Relaxed surfaces of Rh5Ge3 (Pbam)

Miller indices refer to the conventional cell with roughly a = 5.4 Å, b = 10.3 Å, c = 4.0 Å. A slab's termination, or an adsorbate's site, needn't be the most stable one. Unless it was free, the lattice is the bulk crystal's, which may come from another functional.

A (100) slab (12 Ge and 20 Rh atoms), relaxed in RPBE:
32
Lattice="4.0218 0 0 0 10.6032 0 0 0 24.4937" pbc="T T F"
Rh 0 2.507 7.327
Rh 2.011 9.298 7.529
Ge 2.011 6.821 7.733
Ge 0 0.072 7.957
Ge 2.011 3.672 8.074
Rh 0 5.305 8.435
Rh 2.011 1.218 8.935
Rh 0 8.052 9.023
Rh 0 2.938 10.002
Ge 2.011 9.094 10.101
Rh 2.011 6.499 10.204
Rh 0 10.597 10.687
Ge 0 5.221 10.967
Ge 2.011 1.742 11.321
Rh 0 7.594 11.794
Rh 2.011 4.191 11.962
Rh 2.011 9.493 12.532
Rh 0 2.292 12.7
Ge 2.011 7.044 13.173
Ge 0 10.523 13.526
Rh 0 5.295 13.806
Rh 2.011 1.198 14.289
Ge 2.011 3.792 14.393
Rh 0 8.239 14.492
Rh 0 2.75 15.471
Rh 2.011 6.519 15.559
Rh 0 0.003 16.059
Ge 2.011 8.973 16.42
Ge 0 5.374 16.537
Ge 2.011 1.519 16.76
Rh 2.011 3.996 16.965
Rh 0 7.808 17.167

A (100) slab with C added as an adsorbate (1 C, 24 Ge and 40 Rh atoms), relaxed in RPBE with the first 42 atoms held:
65
Lattice="8.0436 0 0 0 10.6032 0 0 0 24.4937" pbc="T T F"
Rh 0 2.507 6.077
Rh 4.022 2.507 6.077
Rh 2.011 9.298 6.279
Rh 6.033 9.298 6.279
Ge 2.011 6.821 6.483
Ge 6.033 6.821 6.483
Ge 0 0.072 6.707
Ge 4.022 0.072 6.707
Ge 2.011 3.672 6.824
Ge 6.033 3.672 6.824
Rh 0 5.305 7.185
Rh 4.022 5.305 7.185
Rh 2.011 1.218 7.685
Rh 6.033 1.218 7.685
Rh 0 8.052 7.773
Rh 4.022 8.052 7.773
Rh 0 2.938 8.752
Rh 4.022 2.938 8.752
Ge 2.011 9.094 8.851
Ge 6.033 9.094 8.851
Rh 2.011 6.499 8.954
Rh 6.033 6.499 8.954
Rh 0 10.597 9.437
Rh 4.022 10.597 9.437
Ge 0 5.221 9.717
Ge 4.022 5.221 9.717
Ge 2.011 1.742 10.071
Ge 6.033 1.742 10.071
Rh 0 7.594 10.544
Rh 4.022 7.594 10.544
Rh 2.011 4.191 10.712
Rh 6.033 4.191 10.712
Rh 2.011 9.493 11.282
Rh 6.033 9.493 11.282
Rh 0 2.292 11.45
Rh 4.022 2.292 11.45
Ge 2.011 7.044 11.923
Ge 6.033 7.044 11.923
Ge 0 10.523 12.276
Ge 4.022 10.523 12.276
Rh 0 5.295 12.556
Rh 4.022 5.295 12.556
Rh 2.011 1.173 13.078
Rh 6.033 1.195 13.055
Ge 2.011 3.788 13.143
Ge 6.033 3.763 13.126
Rh 0.04 8.257 13.216
Rh 3.981 8.257 13.216
Rh 0.006 2.772 14.216
Rh 4.016 2.772 14.216
Rh 2.011 6.437 14.286
Rh 6.033 6.653 14.399
Ge 2.011 9.182 14.621
Rh 4.085 0.018 14.837
Rh 7.98 0.018 14.837
Ge 4.044 5.355 15.252
Ge 8.021 5.355 15.252
Ge 6.033 8.994 15.254
Ge 6.033 1.566 15.532
Ge 2.011 1.518 15.559
Rh 2.011 3.977 15.749
Rh 6.033 4.023 15.708
Rh 0.303 7.829 15.962
Rh 3.719 7.829 15.962
C 2.011 7.932 16.649

A (100) slab (24 Ge and 40 Rh atoms), relaxed in RPBE with the first 42 atoms held:
64
Lattice="8.0436 0 0 0 10.6032 0 0 0 24.4937" pbc="T T F"
Rh 0 2.507 6.077
Rh 4.022 2.507 6.077
Rh 2.011 9.298 6.279
Rh 6.033 9.298 6.279
Ge 2.011 6.821 6.483
Ge 6.033 6.821 6.483
Ge 0 0.072 6.707
Ge 4.022 0.072 6.707
Ge 2.011 3.672 6.824
Ge 6.033 3.672 6.824
Rh 0 5.305 7.185
Rh 4.022 5.305 7.185
Rh 2.011 1.218 7.685
Rh 6.033 1.218 7.685
Rh 0 8.052 7.773
Rh 4.022 8.052 7.773
Rh 0 2.938 8.752
Rh 4.022 2.938 8.752
Ge 2.011 9.094 8.851
Ge 6.033 9.094 8.851
Rh 2.011 6.499 8.954
Rh 6.033 6.499 8.954
Rh 0 10.597 9.437
Rh 4.022 10.597 9.437
Ge 0 5.221 9.717
Ge 4.022 5.221 9.717
Ge 2.011 1.742 10.071
Ge 6.033 1.742 10.071
Rh 0 7.594 10.544
Rh 4.022 7.594 10.544
Rh 2.011 4.191 10.712
Rh 6.033 4.191 10.712
Rh 2.011 9.493 11.282
Rh 6.033 9.493 11.282
Rh 0 2.292 11.45
Rh 4.022 2.292 11.45
Ge 2.011 7.044 11.923
Ge 6.033 7.044 11.923
Ge 0 10.523 12.276
Ge 4.022 10.523 12.276
Rh 0 5.295 12.556
Rh 4.022 5.295 12.556
Rh 2.011 1.2 13.041
Rh 6.033 1.2 13.038
Ge 2.011 3.793 13.141
Ge 6.033 3.795 13.142
Rh 0.004 8.239 13.242
Rh 4.018 8.239 13.242
Rh 4.023 2.751 14.219
Rh 8.042 2.751 14.219
Rh 2.011 6.513 14.308
Rh 6.033 6.52 14.308
Rh 4.026 0.005 14.809
Rh 8.039 0.005 14.809
Ge 2.011 8.973 15.159
Ge 6.033 8.972 15.178
Ge 0 5.374 15.294
Ge 4.022 5.374 15.294
Ge 2.011 1.515 15.51
Ge 6.033 1.519 15.511
Rh 2.011 3.993 15.712
Rh 6.033 3.996 15.714
Rh 0.003 7.808 15.916
Rh 4.019 7.808 15.916
